Relaxed structures from a DFT study of Sn on W's site at the top of the slip by 1/2[11-1] on (112) in W (Im-3m)

They can include metastable forms and reference structures, such as a clean host or a free molecule. Learned potentials proposed many of the starting structures, and made any amorphous part.

A guest at one site (SnW101), relaxed in r2SCAN with the slip held:
102
Lattice="0 -8.9631 0 8.2331 4.4815 0 0.6495 -2.2408 22.1807" pbc="T T T"
W 0.915 -6.723 0.546
W 3.658 -6.722 0.547
W 0.915 -2.24 0.546
W 3.659 -2.242 0.547
W 6.403 -2.242 0.545
W 6.404 2.242 0.546
W 1.827 -4.481 1.838
W 4.576 -4.482 1.841
W 7.318 -4.482 1.839
W 1.831 0 1.841
W 4.574 0.001 1.837
W 7.318 0 1.838
W 2.746 -6.723 3.132
W 2.745 -2.24 3.131
W 5.489 -2.239 3.133
W 8.232 -2.242 3.13
W 5.489 2.239 3.132
W 8.232 2.242 3.13
W 0.915 -8.963 4.423
W 0.914 -4.482 4.424
W 3.656 -4.482 4.421
W 6.406 -4.482 4.434
W 3.662 0.001 4.42
W 6.402 0 4.422
W 1.829 -6.719 5.717
W 4.576 -6.721 5.723
W 1.828 -2.243 5.717
W 4.575 -2.242 5.721
W 7.318 -2.247 5.712
W 7.318 2.246 5.712
W 2.744 -4.481 6.993
W 5.459 -4.48 6.993
W 8.229 -4.481 7.019
W 2.763 -0.001 6.976
W 5.508 -0.001 6.994
W 8.23 0 6.986
W 0.91 -6.692 8.302
W 3.665 -6.742 8.316
W 0.907 -2.271 8.301
W 3.66 -2.221 8.315
W 6.407 -2.25 8.298
W 6.406 2.25 8.298
Sn 1.842 -8.963 9.599
W 1.834 -4.483 9.561
W 4.53 -4.48 9.586
W 7.158 -4.481 9.592
W 4.743 -0.001 9.583
W 7.338 0 9.597
W 1.537 -6.683 11.104
W 4.324 -6.691 11.113
W 1.538 -2.283 11.103
W 4.328 -2.271 11.113
W 7.059 -2.228 11.105
W 7.066 2.23 11.106
W 2.477 -8.964 12.383
W 2.488 -4.481 12.396
W 5.231 -4.481 12.391
W 7.951 -4.483 12.415
W 5.211 0.001 12.37
W 7.981 0.001 12.399
W 0.65 -6.719 13.691
W 3.396 -6.718 13.69
W 6.135 -6.728 13.693
W 0.65 -2.244 13.692
W 3.397 -2.245 13.691
W 6.136 -2.235 13.694
W 1.565 -8.963 14.966
W 1.565 -4.481 14.969
W 4.312 -4.482 14.972
W 7.054 -4.481 14.968
W 4.305 0 14.959
W 7.051 0 14.964
W 2.478 -6.723 16.262
W 5.224 -6.722 16.263
W 2.479 -2.241 16.262
W 5.223 -2.24 16.263
W 7.968 -2.241 16.265
W 7.968 2.241 16.264
W 0.649 -8.963 17.554
W 3.394 -8.963 17.553
W 0.649 -4.481 17.555
W 3.394 -4.481 17.554
W 6.139 -4.482 17.557
W 6.138 0 17.553
W 1.564 -6.722 18.848
W 4.309 -6.723 18.848
W 7.053 -6.723 18.85
W 1.564 -2.241 18.848
W 4.309 -2.24 18.848
W 7.053 -2.241 18.849
W 2.479 -8.962 20.14
W 2.479 -4.481 20.141
W 5.223 -4.483 20.14
W 7.968 -4.482 20.141
W 5.224 0.001 20.14
W 7.967 0 20.14
W 0.65 -6.722 21.433
W 3.394 -6.722 21.434
W 6.137 -6.723 21.433
W 0.651 -2.241 21.435
W 3.393 -2.241 21.433
W 6.138 -2.241 21.434

A guest at one site (SnW101), relaxed in r2SCAN with the slip held:
102
Lattice="0 -8.9631 0 8.2331 4.4815 0 0.6495 -2.2408 22.1807" pbc="T T T"
W 0.916 -6.723 0.546
W 3.66 -6.722 0.541
W 0.913 -2.24 0.544
W 3.66 -2.24 0.545
W 6.401 -2.241 0.544
W 6.404 2.241 0.545
W 1.831 -4.482 1.836
W 4.572 -4.483 1.835
W 7.318 -4.48 1.835
W 1.83 0 1.837
W 4.573 0.002 1.836
W 7.319 -0.001 1.835
W 2.743 -6.722 3.131
W 2.744 -2.241 3.127
W 5.495 -2.241 3.137
W 8.23 -2.24 3.126
W 5.489 2.241 3.129
W 8.232 2.24 3.13
W 0.915 -8.97 4.419
W 0.915 -4.475 4.419
W 3.663 -4.477 4.416
W 6.399 -4.478 4.416
W 3.664 -0.004 4.417
W 6.398 -0.004 4.416
W 1.84 -6.723 5.682
W 4.578 -6.722 5.714
W 1.837 -2.24 5.711
W 4.555 -2.24 5.714
W 7.327 -2.242 5.736
W 7.307 2.241 5.707
W 2.749 -4.495 7.004
W 5.492 -4.479 6.989
W 8.224 -4.52 6.979
W 2.75 0.013 7.004
W 5.494 -0.003 6.989
W 8.224 0.038 6.978
W 3.744 -6.722 8.299
W 0.921 -2.24 8.297
W 3.664 -2.242 8.292
W 6.314 -2.24 8.299
W 6.41 2.241 8.303
Sn 0.902 -6.723 8.373
W 1.866 -9.043 9.625
W 4.56 -4.477 9.605
W 7.297 -4.469 9.575
W 1.859 -4.403 9.626
W 4.565 -0.004 9.605
W 7.297 -0.012 9.576
W 1.602 -6.722 11.109
W 4.314 -6.723 11.118
W 1.559 -2.241 11.135
W 4.292 -2.24 11.095
W 7.012 -2.238 11.123
W 7.073 2.238 11.085
W 2.478 -8.958 12.397
W 2.48 -4.487 12.396
W 5.225 -4.489 12.395
W 7.966 -4.478 12.39
W 5.225 0.008 12.396
W 7.966 -0.002 12.392
W 0.651 -6.722 13.681
W 3.395 -6.723 13.688
W 6.143 -6.722 13.688
W 0.648 -2.242 13.7
W 3.393 -2.241 13.692
W 6.133 -2.241 13.685
W 1.563 -8.96 14.972
W 1.564 -4.484 14.973
W 4.31 -4.481 14.971
W 7.054 -4.481 14.969
W 4.309 0 14.971
W 7.053 -0.002 14.97
W 2.478 -6.721 16.26
W 5.225 -6.722 16.261
W 2.48 -2.24 16.262
W 5.224 -2.242 16.262
W 7.966 -2.241 16.259
W 7.968 2.241 16.263
W 0.649 -8.963 17.555
W 3.395 -8.963 17.555
W 0.649 -4.482 17.555
W 3.394 -4.482 17.556
W 6.138 -4.482 17.556
W 6.138 0.001 17.555
W 1.565 -6.722 18.846
W 4.308 -6.722 18.847
W 7.052 -6.723 18.847
W 1.565 -2.241 18.846
W 4.309 -2.241 18.847
W 7.053 -2.24 18.848
W 2.478 -8.963 20.139
W 2.479 -4.482 20.141
W 5.223 -4.482 20.139
W 7.969 -4.481 20.141
W 5.223 0 20.141
W 7.968 0 20.14
W 0.649 -6.723 21.433
W 3.394 -6.722 21.431
W 6.139 -6.722 21.431
W 0.65 -2.241 21.432
W 3.394 -2.242 21.43
W 6.138 -2.241 21.431

A guest at one site (SnW101), relaxed in r2SCAN with the slip held:
102
Lattice="0 -8.9631 0 8.2331 4.4815 0 0.6495 -2.2408 22.1807" pbc="T T T"
W 0.915 -6.723 0.542
W 3.661 -6.721 0.543
W 0.915 -2.24 0.542
W 3.66 -2.241 0.543
W 6.402 -2.239 0.542
W 6.402 2.238 0.542
W 1.828 -4.481 1.836
W 4.575 -4.482 1.835
W 7.323 -4.481 1.843
W 1.826 0 1.826
W 4.574 0 1.834
W 7.318 0 1.838
W 2.745 -6.716 3.122
W 2.745 -2.248 3.121
W 5.495 -2.247 3.125
W 8.227 -2.245 3.12
W 5.495 2.247 3.124
W 8.227 2.246 3.12
W 0.914 -8.964 4.438
W 0.907 -4.481 4.418
W 3.667 -4.482 4.419
W 6.381 -4.481 4.427
W 3.674 0 4.365
W 6.411 0 4.42
W 1.818 -6.667 5.687
W 4.579 -6.737 5.731
W 1.819 -2.295 5.687
W 4.579 -2.227 5.729
W 7.325 -2.24 5.715
W 7.324 2.24 5.715
W 2.747 -4.481 7.005
W 5.488 -4.481 7.004
W 8.165 -4.481 6.992
Sn 2.745 0 7.009
W 5.555 0 7.009
W 8.233 0 7.008
W 0.911 -6.73 8.29
W 3.67 -6.668 8.342
W 3.671 -2.294 8.343
W 0.907 -2.234 8.291
W 6.398 -2.239 8.316
W 6.399 2.239 8.317
W 1.801 -8.961 9.636
W 1.82 -4.483 9.604
W 4.604 -4.482 9.604
W 7.326 -4.478 9.601
W 4.547 -0.002 9.585
W 7.345 -0.001 9.601
W 1.564 -6.719 11.107
W 4.313 -6.729 11.11
W 1.571 -2.246 11.107
W 4.314 -2.235 11.112
W 7.046 -2.244 11.11
W 7.044 2.247 11.107
W 2.475 -8.964 12.395
W 2.481 -4.482 12.391
W 5.22 -4.482 12.398
W 7.97 -4.482 12.391
W 5.225 0.002 12.382
W 7.97 0 12.392
W 0.648 -6.722 13.69
W 3.394 -6.724 13.69
W 6.139 -6.723 13.692
W 0.648 -2.242 13.688
W 3.396 -2.238 13.69
W 6.138 -2.241 13.691
W 1.563 -8.963 14.97
W 1.566 -4.481 14.969
W 4.31 -4.481 14.971
W 7.053 -4.482 14.969
W 4.308 0 14.971
W 7.052 0.001 14.967
W 2.478 -6.722 16.261
W 5.224 -6.722 16.26
W 2.478 -2.241 16.261
W 5.224 -2.24 16.262
W 7.968 -2.24 16.262
W 7.969 2.24 16.262
W 0.649 -8.963 17.554
W 3.393 -8.962 17.553
W 0.649 -4.482 17.552
W 3.394 -4.482 17.553
W 6.138 -4.483 17.554
W 6.139 0.001 17.554
W 1.565 -6.722 18.846
W 4.308 -6.723 18.846
W 7.053 -6.723 18.845
W 1.565 -2.24 18.846
W 4.308 -2.241 18.844
W 7.052 -2.241 18.846
W 2.479 -8.964 20.139
W 2.479 -4.481 20.138
W 5.223 -4.483 20.137
W 7.968 -4.482 20.139
W 5.223 0.001 20.137
W 7.969 0.001 20.138
W 0.65 -6.722 21.431
W 3.393 -6.722 21.431
W 6.139 -6.722 21.433
W 0.647 -2.241 21.431
W 3.395 -2.241 21.433
W 6.139 -2.241 21.428

A guest at one site (SnW101), relaxed in r2SCAN with the slip held:
102
Lattice="0 -8.9631 0 8.2331 4.4815 0 0.6495 -2.2408 22.1807" pbc="T T T"
W 3.724 -6.723 0.549
W 0.915 -2.241 0.548
W 3.665 -2.241 0.542
W 6.339 -2.24 0.546
Sn 0.915 -6.722 0.551
W 6.398 2.241 0.554
W 7.314 -4.469 1.838
W 7.314 -0.012 1.838
W 4.565 -4.48 1.851
W 1.843 -4.426 1.872
W 1.843 -0.056 1.872
W 4.565 -0.001 1.852
W 2.74 -6.722 3.129
W 2.752 -2.24 3.145
W 5.482 -2.241 3.145
W 5.511 2.241 3.137
W 8.227 2.24 3.145
W 8.219 -2.24 3.198
W 0.914 -8.971 4.441
W 0.915 -4.473 4.441
W 3.665 -4.487 4.441
W 6.398 -4.487 4.438
W 3.665 0.005 4.441
W 6.398 0.006 4.439
W 1.834 -6.723 5.737
W 4.569 -6.722 5.72
W 1.831 -2.241 5.727
W 4.574 -2.241 5.726
W 7.317 -2.24 5.73
W 7.318 2.241 5.729
W 2.745 -4.482 7.008
W 5.489 -4.479 7.008
W 8.232 -4.481 7.008
W 2.745 0 7.009
W 5.489 -0.002 7.009
W 8.232 0 7.008
W 0.914 -6.722 8.301
W 3.664 -6.722 8.304
W 0.914 -2.241 8.306
W 3.658 -2.241 8.307
W 6.403 -2.24 8.311
W 6.402 2.24 8.302
W 1.83 -8.962 9.591
W 1.829 -4.481 9.593
W 4.572 -4.483 9.593
W 7.319 -4.483 9.595
W 4.576 -0.001 9.595
W 7.318 0.002 9.594
W 1.561 -6.721 11.098
W 4.305 -6.721 11.097
W 1.568 -2.241 11.097
W 4.311 -2.243 11.097
W 7.051 -2.24 11.1
W 7.055 2.239 11.097
W 2.48 -8.963 12.382
W 2.478 -4.481 12.387
W 5.224 -4.482 12.385
W 7.969 -4.482 12.386
W 5.221 0 12.387
W 7.969 0.001 12.387
W 0.649 -6.723 13.684
W 3.394 -6.721 13.682
W 6.138 -6.721 13.682
W 0.649 -2.24 13.682
W 3.394 -2.243 13.681
W 6.138 -2.241 13.683
W 1.567 -8.963 14.963
W 1.563 -4.482 14.962
W 4.31 -4.481 14.964
W 7.051 -4.481 14.963
W 4.309 0 14.958
W 7.052 0 14.962
W 2.48 -6.722 16.256
W 5.222 -6.724 16.255
W 2.48 -2.241 16.255
W 5.222 -2.239 16.255
W 7.968 -2.242 16.254
W 7.968 2.242 16.254
W 0.645 -8.963 17.539
W 3.394 -8.963 17.545
W 0.648 -4.481 17.55
W 3.394 -4.482 17.547
W 6.143 -4.482 17.556
W 6.139 0 17.55
W 1.564 -6.714 18.835
W 4.315 -6.717 18.836
W 7.047 -6.717 18.834
W 1.564 -2.25 18.835
W 4.315 -2.246 18.836
W 7.047 -2.246 18.835
W 2.492 -8.963 20.078
W 2.487 -4.481 20.131
W 5.201 -4.481 20.14
W 7.971 -4.481 20.146
W 5.23 0 20.131
W 7.96 0 20.132
W 0.638 -6.669 21.404
W 3.398 -6.736 21.438
W 6.147 -6.724 21.425
W 0.638 -2.294 21.403
W 3.397 -2.227 21.439
W 6.146 -2.239 21.424

A guest at one site (SnW101), relaxed in r2SCAN with the slip held:
102
Lattice="0 -8.9631 0 8.2331 4.4815 0 0.6495 -2.2408 22.1807" pbc="T T T"
W 6.399 -2.227 0.544
W 6.4 2.228 0.544
W 0.927 -6.777 0.578
W 3.651 -6.723 0.558
W 0.927 -2.187 0.579
W 3.651 -2.24 0.558
W 1.827 -4.482 1.836
W 4.598 -4.481 1.843
W 7.311 -4.482 1.851
W 1.837 0 1.851
W 4.567 0 1.851
W 7.305 0 1.904
W 2.75 -6.717 3.147
W 2.75 -2.246 3.147
W 5.483 -2.247 3.145
W 8.233 -2.249 3.148
W 5.483 2.246 3.146
W 8.234 2.25 3.148
W 0.917 -8.963 4.432
W 0.919 -4.482 4.443
W 3.654 -4.481 4.426
W 6.403 -4.482 4.435
W 3.659 0 4.432
W 6.404 0 4.436
W 1.83 -6.721 5.729
W 4.575 -6.724 5.728
W 1.83 -2.242 5.729
W 4.575 -2.239 5.728
W 7.317 -2.241 5.728
W 7.317 2.241 5.728
W 2.747 -4.482 7.005
W 5.488 -4.482 7.004
W 8.234 -4.482 7.006
W 2.745 0 7.007
W 5.488 0.001 7.01
W 8.23 0 7.005
W 0.915 -6.722 8.303
W 3.659 -6.721 8.307
W 0.916 -2.241 8.304
W 3.658 -2.242 8.306
W 6.403 -2.242 8.307
W 6.404 2.243 8.307
W 1.831 -8.964 9.59
W 1.827 -4.483 9.591
W 4.57 -4.48 9.592
W 7.318 -4.481 9.591
W 4.577 -0.001 9.59
W 7.32 0.001 9.593
W 1.563 -6.723 11.095
W 4.306 -6.721 11.099
W 1.564 -2.241 11.097
W 4.312 -2.242 11.096
W 7.056 -2.24 11.097
W 7.051 2.241 11.098
W 2.479 -8.966 12.382
W 2.479 -4.48 12.381
W 5.224 -4.48 12.382
W 7.967 -4.481 12.384
W 5.224 -0.001 12.381
W 7.968 0 12.385
W 0.653 -6.722 13.683
W 3.394 -6.723 13.678
W 6.138 -6.723 13.682
W 0.648 -2.241 13.682
W 3.394 -2.241 13.685
W 6.135 -2.24 13.683
W 1.565 -8.964 14.96
W 1.565 -4.481 14.96
W 4.308 -4.483 14.96
W 7.053 -4.48 14.959
W 4.308 0.002 14.96
W 7.053 -0.001 14.959
W 7.964 -2.241 16.246
W 2.479 -6.722 16.252
W 5.224 -6.722 16.256
W 2.48 -2.241 16.254
W 5.229 -2.241 16.262
W 7.966 2.241 16.256
W 0.649 -8.972 17.54
W 3.4 -8.969 17.543
W 0.65 -4.473 17.54
W 3.4 -4.475 17.543
W 6.132 -4.476 17.541
W 6.132 -0.005 17.541
W 1.578 -6.722 18.784
W 4.316 -6.723 18.837
W 7.046 -6.723 18.838
W 1.572 -2.24 18.837
W 4.285 -2.241 18.846
W 7.056 -2.24 18.853
W 2.483 -8.95 20.144
W 2.483 -4.496 20.144
W 5.232 -4.482 20.13
W 7.956 -4.535 20.109
W 5.232 0.001 20.13
W 7.955 0.055 20.11
Sn 0.649 -6.722 21.434
W 3.458 -6.723 21.435
W 6.133 -6.722 21.441
W 0.649 -2.241 21.434
W 3.4 -2.241 21.428
W 6.074 -2.24 21.434
